Relaxed structures: Fm-3m BaF2(110) on R3c BiAlO3(11-20)

3 cells of BaF2(110) on 2 of BiAlO3(11-20), with [1-1-2] along [2-201]; the film is strained by +1.4% and +0.4% in the plane and −0.7% along its normal. The learned potential PET-MAD placed the film on the substrate, for up to three pairs of terminations. DFT then relaxed up to 6 Å on each side of the interface, with the rest of the substrate held and the rest of the film rigid, and the same atoms of each slab alone.

The interface (28 Al, 27 Ba, 28 Bi, 54 F and 84 O atoms), relaxed in r2SCAN+rVV10:
221
Lattice="0.0728 7.5934 0 -10.7756 0 0 0 0 51.2" pbc="T T F"
O -6.6 2.322 6.544
O -1.212 2.322 6.544
O -6.362 5.783 6.707
O -0.974 5.783 6.707
Bi -5.538 3.905 7.441
Bi -0.15 3.905 7.441
Bi -5.542 0.099 7.618
Bi -0.154 0.099 7.618
O -7.725 0.223 7.607
O -2.337 0.223 7.607
Al -7.655 2.039 8.006
Al -2.267 2.039 8.006
Al -7.65 5.962 8.045
Al -2.262 5.962 8.045
O -7.6 4.07 8.151
O -2.212 4.07 8.151
O -6.21 1.868 9.085
O -0.823 1.868 9.085
O -9.107 6.189 9.063
O -3.719 6.189 9.063
O -8.938 2.037 9.261
O -3.55 2.037 9.261
O -6.343 6.305 9.27
O -0.955 6.305 9.27
O -10.29 4.061 10.272
O -4.903 4.061 10.272
Al -10.466 2.127 10.481
Al -5.079 2.127 10.481
Al -10.407 5.93 10.486
Al -5.02 5.93 10.486
Bi -8.056 0.138 10.574
Bi -2.668 0.138 10.574
Bi -8.051 3.9 10.57
Bi -2.663 3.9 10.57
O -10.279 0.266 10.818
O -4.892 0.266 10.818
O -8.844 5.84 11.693
O -3.456 5.84 11.693
O -6.387 2.368 11.805
O -0.999 2.368 11.805
O -9.074 2.361 11.89
O -3.686 2.361 11.89
O -6.157 5.865 12
O -0.769 5.865 12
O -7.623 0.262 12.975
O -2.235 0.262 12.975
Bi -10.713 0.044 13.189
Bi -5.325 0.044 13.189
Al -7.752 2.116 13.189
Al -2.364 2.116 13.189
Bi -10.676 3.841 13.189
Bi -5.289 3.841 13.189
Al -7.716 5.913 13.189
Al -2.328 5.913 13.189
O -7.587 4.058 13.403
O -2.199 4.058 13.403
O -6.194 2.068 14.377
O -0.806 2.068 14.377
O -9.063 6.168 14.462
O -3.676 6.168 14.462
O -6.37 6.168 14.591
O -0.982 6.168 14.591
O -8.887 2.068 14.676
O -3.5 2.068 14.676
O -10.28 4.058 15.65
O -4.893 4.058 15.65
Bi -8.019 0.044 15.864
Bi -2.631 0.044 15.864
Al -10.446 2.116 15.864
Al -5.058 2.116 15.864
Bi -7.983 3.841 15.864
Bi -2.595 3.841 15.864
Al -10.41 5.913 15.864
Al -5.022 5.913 15.864
O -10.317 0.262 16.078
O -4.929 0.262 16.078
O -6.406 2.372 17.137
O -1.018 2.372 17.137
O -8.851 5.865 17.053
O -3.463 5.865 17.053
O -9.1 2.372 17.267
O -3.712 2.372 17.267
O -6.157 5.865 17.351
O -0.769 5.865 17.351
O -7.623 0.262 18.326
O -2.235 0.262 18.326
Bi -10.713 0.044 18.54
Bi -5.325 0.044 18.54
Al -7.752 2.116 18.54
Al -2.364 2.116 18.54
Bi -10.676 3.841 18.54
Bi -5.289 3.841 18.54
Al -7.716 5.913 18.54
Al -2.328 5.913 18.54
O -7.587 4.058 18.754
O -2.199 4.058 18.754
O -6.17 2.059 19.698
O -0.776 2.05 19.718
O -8.997 6.122 19.881
O -3.638 6.113 19.858
O -6.334 6.17 19.896
O -0.934 6.165 19.929
O -3.49 2.085 20.02
O -8.846 2.051 20.08
O -10.213 4.058 20.935
O -4.952 4.054 20.98
Bi -8.025 3.957 21.145
Bi -8.065 0.093 21.21
Bi -2.667 0.14 21.201
Al -10.431 2.101 21.225
Al -5.078 2.155 21.244
Bi -2.705 3.93 21.183
Al -5.042 5.914 21.219
Al -10.43 5.95 21.273
O -10.296 0.262 21.447
O -4.877 0.269 21.396
O -6.44 2.094 22.439
O -0.976 2.538 22.433
O -8.936 5.758 22.513
O -3.567 5.866 22.493
O -3.705 2.34 22.599
O -6.24 6.018 22.579
O -9.175 2.466 22.742
O -0.81 5.646 22.68
O -2.252 0.315 23.522
O -7.804 0.257 23.736
Al -7.676 2.169 23.725
Al -2.273 2.162 23.69
Al -2.286 5.817 23.727
Al -7.612 5.906 23.731
Bi -5.511 0.221 23.767
Bi 0.003 3.871 23.867
O -2.281 3.995 24.137
O -7.619 4.053 24.119
Bi -0.221 0.007 24.603
Bi -5.63 4.012 24.92
O -0.92 1.985 25.023
O -6.478 1.986 25.125
O -6.479 6.098 25.177
O -1.598 6.252 25.328
F -9.932 0.13 26.686
F -5.605 4.142 27.058
Ba -6.991 0.238 27.251
Ba -3 5.199 27.399
F -4.404 7.398 27.494
Ba -10.646 2.574 27.562
F -2.435 2.716 27.578
F -0.451 4.994 27.594
F -8.115 2.458 27.651
F -7.755 6.413 29.322
F -6.052 1.34 29.51
Ba -3.406 1.325 29.469
Ba -6.896 3.836 29.49
F -0.633 1.253 29.589
F -4.217 3.936 29.558
Ba -10.425 6.364 29.556
F -2.309 6.422 29.557
F -9.57 3.881 29.676
F -9.58 0.048 31.701
Ba -6.921 0.055 31.67
F -4.261 0.053 31.693
Ba -10.503 2.58 31.73
F -7.789 2.578 31.688
F -2.42 2.582 31.677
F -6.016 5.13 31.679
Ba -3.3 5.119 31.689
F -0.602 5.127 31.696
F -6.016 1.322 33.856
Ba -3.328 1.318 33.856
F -0.641 1.316 33.857
Ba -6.896 3.849 33.856
F -4.209 3.847 33.857
F -9.584 3.853 33.856
Ba -10.463 6.38 33.856
F -7.776 6.378 33.857
F -2.376 6.384 33.856
F -9.62 0.056 36.018
Ba -6.932 0.052 36.017
F -4.245 0.051 36.018
Ba -10.5 2.583 36.017
F -7.813 2.582 36.018
F -2.413 2.587 36.018
F -5.98 5.119 36.018
Ba -3.292 5.114 36.017
F -0.605 5.113 36.018
F -6.016 1.322 38.179
Ba -3.328 1.318 38.179
F -0.641 1.316 38.179
Ba -6.896 3.849 38.179
F -4.209 3.847 38.179
F -9.584 3.853 38.179
Ba -10.463 6.38 38.179
F -7.776 6.378 38.179
F -2.376 6.384 38.179
Ba -6.933 0.053 40.327
Ba -10.501 2.584 40.327
Ba -3.293 5.115 40.327
F -9.622 0.053 40.361
F -4.241 0.058 40.361
F -7.808 2.589 40.361
F -2.414 2.585 40.361
F -5.982 5.116 40.361
F -0.6 5.12 40.361
F -6.022 1.315 42.505
F -0.634 1.325 42.507
F -9.589 3.846 42.505
F -4.201 3.856 42.507
F -7.769 6.387 42.507
F -2.381 6.377 42.505
Ba -3.328 1.317 42.593
Ba -6.896 3.849 42.593
Ba -10.463 6.38 42.593
Ba -6.932 0.051 44.543
Ba -10.5 2.582 44.543
Ba -3.292 5.113 44.543
F -9.548 0.149 44.634
F -7.885 2.482 44.623
F -2.34 2.68 44.634
F -0.677 5.013 44.623
F -5.907 5.211 44.634
F -4.244 7.544 44.623

The strained slab of Fm-3m BaF2(110) alone (27 Ba and 54 F atoms), relaxed in r2SCAN+rVV10:
81
Lattice="0.0728 7.5934 0 -10.7756 0 0 0 0 30.24" pbc="T T F"
F -9.973 0.445 6.514
F -4.43 0.644 6.502
F -2.766 2.975 6.51
F -7.996 3.175 6.503
F -6.331 5.508 6.511
F -0.79 5.707 6.502
Ba -1.813 0.547 6.592
Ba -5.379 3.077 6.593
Ba -8.946 5.609 6.594
Ba -8.985 1.812 8.543
Ba -1.775 4.344 8.545
Ba -5.343 6.875 8.543
F -6.29 1.819 8.631
F -0.902 1.812 8.633
F -4.468 4.341 8.631
F -9.858 4.351 8.632
F -8.035 6.873 8.633
F -2.649 6.881 8.631
F -4.503 0.548 10.781
Ba -1.812 0.547 10.813
F -9.897 0.551 10.781
F -8.071 3.079 10.781
Ba -5.381 3.077 10.813
F -2.689 3.083 10.781
Ba -8.948 5.608 10.814
F -6.256 5.614 10.78
F -0.863 5.609 10.78
Ba -8.984 1.812 12.96
F -6.297 1.81 12.961
F -0.897 1.816 12.96
F -9.864 4.341 12.961
F -4.465 4.347 12.96
Ba -1.776 4.343 12.96
F -8.032 6.878 12.96
Ba -5.344 6.874 12.96
F -2.656 6.872 12.961
F -9.901 0.545 15.122
Ba -1.812 0.546 15.121
F -4.501 0.55 15.122
F -8.069 3.082 15.122
Ba -5.38 3.077 15.121
F -2.693 3.076 15.122
Ba -8.948 5.609 15.121
F -6.261 5.607 15.122
F -0.861 5.613 15.122
Ba -8.984 1.812 17.283
F -6.297 1.81 17.283
F -0.897 1.816 17.283
F -9.864 4.341 17.283
F -4.465 4.347 17.283
Ba -1.776 4.343 17.283
F -8.032 6.878 17.283
Ba -5.344 6.874 17.283
F -2.656 6.872 17.283
Ba -1.813 0.547 19.431
Ba -5.381 3.078 19.431
Ba -8.948 5.609 19.431
F -4.503 0.547 19.465
F -9.897 0.551 19.465
F -8.07 3.079 19.465
F -2.689 3.083 19.465
F -6.256 5.614 19.465
F -0.862 5.61 19.465
F -6.29 1.819 21.611
F -0.902 1.809 21.609
F -9.857 4.35 21.611
F -4.47 4.34 21.609
F -8.037 6.871 21.609
F -2.649 6.881 21.611
Ba -8.984 1.812 21.697
Ba -1.776 4.343 21.697
Ba -5.344 6.874 21.697
Ba -1.812 0.545 23.647
Ba -5.38 3.076 23.647
Ba -8.948 5.607 23.647
F -9.973 0.445 23.727
F -4.428 0.643 23.738
F -2.765 2.976 23.727
F -7.996 3.174 23.738
F -6.333 5.507 23.727
F -0.788 5.705 23.738

The interface (28 Al, 27 Ba, 28 Bi, 54 F and 84 O atoms), relaxed in r2SCAN+rVV10:
221
Lattice="0.0728 7.5934 0 -10.7756 0 0 0 0 51.2" pbc="T T F"
O -6.263 5.861 6.648
O -0.875 5.861 6.648
O -9.549 2.212 6.803
O -4.161 2.212 6.803
Bi -5.444 0.047 7.55
Bi -0.056 0.047 7.55
O -7.594 0.384 7.52
O -2.206 0.384 7.52
Al -8.064 2.104 7.842
Al -2.676 2.104 7.842
Bi -10.579 3.829 7.768
Bi -5.191 3.829 7.768
O -7.77 3.985 7.863
O -2.383 3.985 7.863
Al -7.569 5.832 7.889
Al -2.182 5.832 7.889
O -6.21 2.132 8.883
O -0.822 2.132 8.883
O -9.052 6.189 8.928
O -3.665 6.189 8.928
O -6.391 6.183 9.246
O -1.003 6.183 9.246
O -8.891 2.035 9.429
O -3.503 2.035 9.429
O -10.261 4.073 10.195
O -4.873 4.073 10.195
Bi -8.012 0.033 10.442
Bi -2.624 0.033 10.442
Al -10.481 2.102 10.433
Al -5.094 2.102 10.433
Al -10.412 5.932 10.444
Al -5.024 5.932 10.444
Bi -7.989 3.825 10.513
Bi -2.601 3.825 10.513
O -10.33 0.254 10.692
O -4.942 0.254 10.692
O -8.849 5.852 11.623
O -3.461 5.852 11.623
O -6.426 2.374 11.712
O -1.038 2.374 11.712
O -9.129 2.416 11.91
O -3.741 2.416 11.91
O -6.157 5.865 11.948
O -0.769 5.865 11.948
O -7.623 0.262 12.923
O -2.235 0.262 12.923
Bi -10.713 0.044 13.137
Bi -5.325 0.044 13.137
Al -7.752 2.116 13.137
Al -2.364 2.116 13.137
Bi -10.676 3.841 13.137
Bi -5.289 3.841 13.137
Al -7.716 5.913 13.137
Al -2.328 5.913 13.137
O -7.587 4.058 13.351
O -2.199 4.058 13.351
O -6.194 2.068 14.326
O -0.806 2.068 14.326
O -9.063 6.168 14.41
O -3.676 6.168 14.41
O -6.37 6.168 14.54
O -0.982 6.168 14.54
O -8.887 2.068 14.624
O -3.5 2.068 14.624
O -10.28 4.058 15.599
O -4.893 4.058 15.599
Bi -8.019 0.044 15.813
Bi -2.631 0.044 15.813
Al -10.446 2.116 15.813
Al -5.058 2.116 15.813
Bi -7.983 3.841 15.813
Bi -2.595 3.841 15.813
Al -10.41 5.913 15.813
Al -5.022 5.913 15.813
O -10.317 0.262 16.027
O -4.929 0.262 16.027
O -8.851 5.865 17.001
O -3.463 5.865 17.001
O -6.406 2.372 17.086
O -1.018 2.372 17.086
O -9.1 2.372 17.215
O -3.712 2.372 17.215
O -6.157 5.865 17.3
O -0.769 5.865 17.3
O -7.623 0.262 18.274
O -2.235 0.262 18.274
Bi -10.713 0.044 18.488
Bi -5.325 0.044 18.488
Al -7.752 2.116 18.488
Al -2.364 2.116 18.488
Bi -10.676 3.841 18.488
Bi -5.289 3.841 18.488
Al -7.716 5.913 18.488
Al -2.328 5.913 18.488
O -7.587 4.058 18.702
O -2.199 4.058 18.702
O -0.804 2.046 19.673
O -6.175 2.052 19.659
O -9.091 6.197 19.728
O -3.653 6.217 19.765
O -6.374 6.184 19.919
O -0.993 6.214 19.919
O -3.482 2.027 19.993
O -8.889 2.052 19.995
O -10.375 4.053 20.924
O -4.888 4.082 20.88
Bi -8.033 0.072 21.096
Bi -2.711 0.071 21.077
Bi -2.605 3.817 21.135
Bi -8.066 3.864 21.142
Al -5.074 2.109 21.171
Al -10.464 5.912 21.204
Al -10.541 2.147 21.271
Al -5.107 5.947 21.314
O -4.918 0.273 21.415
O -10.261 0.285 21.463
O -8.893 5.807 22.219
O -1.235 2.218 22.375
O -6.422 2.459 22.366
O -3.517 5.807 22.389
O -3.763 2.523 22.593
O -9.166 2.442 22.666
O -0.754 6.032 22.748
O -6.257 5.728 22.756
O -8.019 0.274 23.626
Al -2.277 5.79 23.637
Al -7.633 2.079 23.691
Al -7.86 5.788 23.683
Bi -10.303 0.069 23.863
Al -2.296 2.361 23.894
Bi -5.365 3.763 23.86
O -7.605 3.999 24.139
O -2.038 4.145 24.18
Bi -10.636 3.838 24.545
O -2.553 7.006 24.813
Bi -4.74 0.26 24.855
O -6.271 1.96 24.913
O -9.216 6.007 24.877
O -0.802 1.959 24.962
O -3.573 1.941 25.077
F -0.223 4.356 26.62
F -4.65 0.384 27.028
Ba -1.803 0.78 27.144
F -6.108 5.546 27.078
F -8.016 3.106 27.429
Ba -5.433 3.053 27.38
Ba -8.716 5.574 27.397
F -10.095 0.22 27.462
F -2.936 2.909 27.749
F -2.576 6.875 29.24
Ba -9.007 1.774 29.369
F -6.234 1.75 29.432
Ba -1.741 4.335 29.416
Ba -5.281 6.835 29.401
F -0.855 1.85 29.453
F -9.87 4.387 29.46
F -4.501 4.387 29.502
F -7.905 6.889 29.489
Ba -1.782 0.541 31.549
F -9.888 0.519 31.59
F -4.453 0.512 31.553
F -8.051 3.057 31.56
Ba -5.365 3.055 31.598
F -2.665 3.082 31.561
Ba -8.924 5.597 31.604
F -6.235 5.593 31.587
F -0.858 5.618 31.588
Ba -8.963 1.798 33.742
F -6.276 1.796 33.742
F -0.876 1.802 33.742
F -9.844 4.327 33.742
F -4.444 4.333 33.742
Ba -1.755 4.329 33.742
F -8.011 6.864 33.742
Ba -5.323 6.86 33.742
F -2.636 6.858 33.742
F -9.88 0.53 35.904
F -4.48 0.536 35.903
Ba -1.792 0.532 35.903
F -8.047 3.067 35.903
Ba -5.359 3.063 35.903
F -2.672 3.062 35.904
Ba -8.927 5.594 35.903
F -6.239 5.593 35.904
F -0.84 5.598 35.903
Ba -8.963 1.798 38.064
F -6.276 1.796 38.065
F -0.876 1.802 38.064
F -9.844 4.327 38.065
F -4.444 4.333 38.064
Ba -1.755 4.329 38.064
F -8.011 6.864 38.064
Ba -5.323 6.86 38.064
F -2.636 6.858 38.065
F -9.876 0.537 40.246
F -4.482 0.533 40.246
Ba -1.792 0.532 40.212
F -8.049 3.064 40.246
Ba -5.36 3.064 40.212
F -2.668 3.068 40.246
Ba -8.928 5.595 40.212
F -6.235 5.6 40.246
F -0.841 5.596 40.246
F -6.269 1.804 42.393
F -0.881 1.795 42.391
F -9.836 4.336 42.393
F -4.449 4.326 42.391
F -8.016 6.857 42.391
F -2.628 6.867 42.393
Ba -8.963 1.797 42.478
Ba -1.755 4.329 42.478
Ba -5.323 6.86 42.478
Ba -1.791 0.531 44.428
Ba -5.359 3.062 44.428
Ba -8.927 5.593 44.428
F -9.952 0.431 44.508
F -4.407 0.629 44.519
F -2.744 2.962 44.508
F -7.975 3.16 44.519
F -6.312 5.493 44.508
F -0.767 5.691 44.519

The interface (28 Al, 27 Ba, 28 Bi, 54 F and 84 O atoms), relaxed in r2SCAN+rVV10:
221
Lattice="0.0728 7.5934 0 -10.7756 0 0 0 0 51.2" pbc="T T F"
O -8.687 2.393 6.567
O -3.3 2.393 6.567
O -9.256 5.845 6.748
O -3.868 5.845 6.748
O -7.458 0.109 7.422
O -2.07 0.109 7.422
Bi -9.886 3.89 7.357
Bi -4.498 3.89 7.357
Bi -10.605 0.002 7.805
Bi -5.217 0.002 7.805
Al -7.76 1.836 7.953
Al -2.372 1.836 7.953
Al -7.878 6.042 8.003
Al -2.491 6.042 8.003
O -7.944 4.226 8.268
O -2.556 4.226 8.268
O -6.248 1.928 8.947
O -0.86 1.928 8.947
O -6.259 6.167 9.07
O -0.872 6.167 9.07
O -8.953 1.906 9.321
O -3.565 1.906 9.321
O -9.077 6.447 9.276
O -3.689 6.447 9.276
O -10.22 4.067 10.264
O -4.832 4.067 10.264
Al -10.52 2.152 10.437
Al -5.133 2.152 10.437
Al -10.436 5.932 10.521
Al -5.048 5.932 10.521
Bi -8.012 3.925 10.569
Bi -2.624 3.925 10.569
Bi -8.094 0.223 10.706
Bi -2.706 0.223 10.706
O -10.375 0.295 10.872
O -4.987 0.295 10.872
O -6.376 2.397 11.813
O -0.988 2.397 11.813
O -8.861 5.855 11.76
O -3.473 5.855 11.76
O -9.05 2.326 11.912
O -3.662 2.326 11.912
O -6.157 5.865 12.039
O -0.769 5.865 12.039
O -7.623 0.262 13.014
O -2.235 0.262 13.014
Bi -10.713 0.044 13.228
Bi -5.325 0.044 13.228
Al -7.752 2.116 13.228
Al -2.364 2.116 13.228
Bi -10.676 3.841 13.228
Bi -5.289 3.841 13.228
Al -7.716 5.913 13.228
Al -2.328 5.913 13.228
O -7.587 4.058 13.441
O -2.199 4.058 13.441
O -6.194 2.068 14.416
O -0.806 2.068 14.416
O -9.063 6.168 14.501
O -3.676 6.168 14.501
O -6.37 6.168 14.63
O -0.982 6.168 14.63
O -8.887 2.068 14.715
O -3.5 2.068 14.715
O -10.28 4.058 15.689
O -4.893 4.058 15.689
Bi -8.019 0.044 15.903
Bi -2.631 0.044 15.903
Al -10.446 2.116 15.903
Al -5.058 2.116 15.903
Bi -7.983 3.841 15.903
Bi -2.595 3.841 15.903
Al -10.41 5.913 15.903
Al -5.022 5.913 15.903
O -10.317 0.262 16.117
O -4.929 0.262 16.117
O -8.851 5.865 17.092
O -3.463 5.865 17.092
O -6.406 2.372 17.176
O -1.018 2.372 17.176
O -9.1 2.372 17.306
O -3.712 2.372 17.306
O -6.157 5.865 17.39
O -0.769 5.865 17.39
O -7.623 0.262 18.365
O -2.235 0.262 18.365
Bi -10.713 0.044 18.579
Bi -5.325 0.044 18.579
Al -7.752 2.116 18.579
Al -2.364 2.116 18.579
Bi -10.676 3.841 18.579
Bi -5.289 3.841 18.579
Al -7.716 5.913 18.579
Al -2.328 5.913 18.579
O -7.587 4.058 18.793
O -2.199 4.058 18.793
O -6.209 2.035 19.799
O -0.831 2.037 19.802
O -9.103 6.223 19.8
O -3.714 6.229 19.805
O -8.924 2.051 20.043
O -6.369 6.195 20.037
O -0.991 6.197 20.039
O -3.525 2.043 20.081
O -10.371 4.076 20.961
O -4.95 4.062 20.968
Bi -8.007 0.119 21.122
Bi -2.598 0.089 21.142
Bi -8.017 3.831 21.225
Bi -2.603 3.813 21.241
Al -10.445 5.888 21.348
Al -5.038 5.878 21.329
Al -10.54 2.187 21.353
Al -5.141 2.19 21.359
O -10.255 0.273 21.629
O -4.853 0.277 21.647
O -8.813 5.783 22.282
O -3.408 5.754 22.273
O -1.134 2.22 22.567
O -6.512 2.258 22.55
O -9.213 2.52 22.612
O -3.826 2.522 22.712
O -6.063 5.994 22.96
O -0.692 5.98 22.985
O -2.643 0.198 23.612
O -7.987 0.256 23.578
Al -7.838 2.142 23.714
Al -7.729 5.916 23.707
Al -2.385 5.884 23.747
Al -2.413 2.051 23.767
Bi -10.244 0.115 23.934
Bi -4.895 0.094 23.917
O -7.738 4.111 24.138
O -2.333 4.122 24.253
Bi -4.423 3.759 24.802
Bi -9.773 3.995 24.823
O -3.86 6.036 24.96
O -9.078 6.134 24.995
O -8.835 2.059 25.205
O -3.244 2.041 25.351
F -9.766 3.998 27.042
F -4.346 3.856 27.105
F -5.967 1.13 27.291
Ba -1.646 3.458 27.347
Ba -8.577 0.843 27.419
F -0.394 1.19 27.463
F -7.424 6.148 27.547
Ba -4.876 6.375 27.535
F -2.338 5.908 27.62
F -7.792 2.313 29.45
Ba -8.602 4.832 29.443
F -2.455 2.331 29.471
Ba -5.108 2.387 29.457
F -0.493 4.734 29.482
F -5.84 4.885 29.544
Ba -1.349 7.359 29.468
F -9.492 7.299 29.585
F -4.045 7.52 29.635
F -5.987 1.095 31.633
Ba -1.439 3.586 31.65
F -7.687 6.107 31.65
Ba -8.656 1.053 31.678
F -0.561 1.068 31.663
F -9.511 3.579 31.666
F -4.134 3.596 31.663
Ba -5 6.136 31.696
F -2.302 6.109 31.661
F -7.731 2.329 33.826
Ba -5.043 2.325 33.826
F -2.356 2.323 33.827
Ba -8.61 4.856 33.826
F -5.923 4.854 33.827
F -0.523 4.86 33.826
F -9.491 7.386 33.827
F -4.091 7.391 33.826
Ba -1.402 7.387 33.826
Ba -8.647 1.06 35.987
F -5.96 1.058 35.988
F -0.559 1.064 35.987
F -9.527 3.589 35.988
F -4.127 3.595 35.987
Ba -1.439 3.591 35.987
F -7.695 6.126 35.987
Ba -5.006 6.122 35.987
F -2.319 6.12 35.988
F -7.731 2.329 38.149
Ba -5.043 2.325 38.148
F -2.356 2.323 38.149
Ba -8.61 4.856 38.148
F -5.923 4.854 38.149
F -0.523 4.86 38.149
F -9.491 7.386 38.149
F -4.091 7.391 38.149
Ba -1.402 7.387 38.148
Ba -8.648 1.06 40.296
F -5.955 1.065 40.33
F -0.561 1.061 40.33
F -9.523 3.596 40.33
F -4.129 3.592 40.33
Ba -1.44 3.591 40.296
F -7.697 6.123 40.33
Ba -5.007 6.122 40.296
F -2.315 6.127 40.33
F -7.736 2.322 42.475
F -2.348 2.332 42.477
F -5.916 4.863 42.477
F -0.528 4.853 42.475
F -9.483 7.394 42.477
F -4.096 7.384 42.475
Ba -5.043 2.325 42.563
Ba -8.61 4.856 42.563
Ba -1.402 7.387 42.563
Ba -8.646 1.058 44.513
Ba -1.438 3.589 44.513
Ba -5.006 6.121 44.513
F -6.032 0.958 44.593
F -0.487 1.156 44.604
F -9.599 3.489 44.593
F -4.054 3.688 44.604
F -2.391 6.02 44.593
F -7.622 6.219 44.604
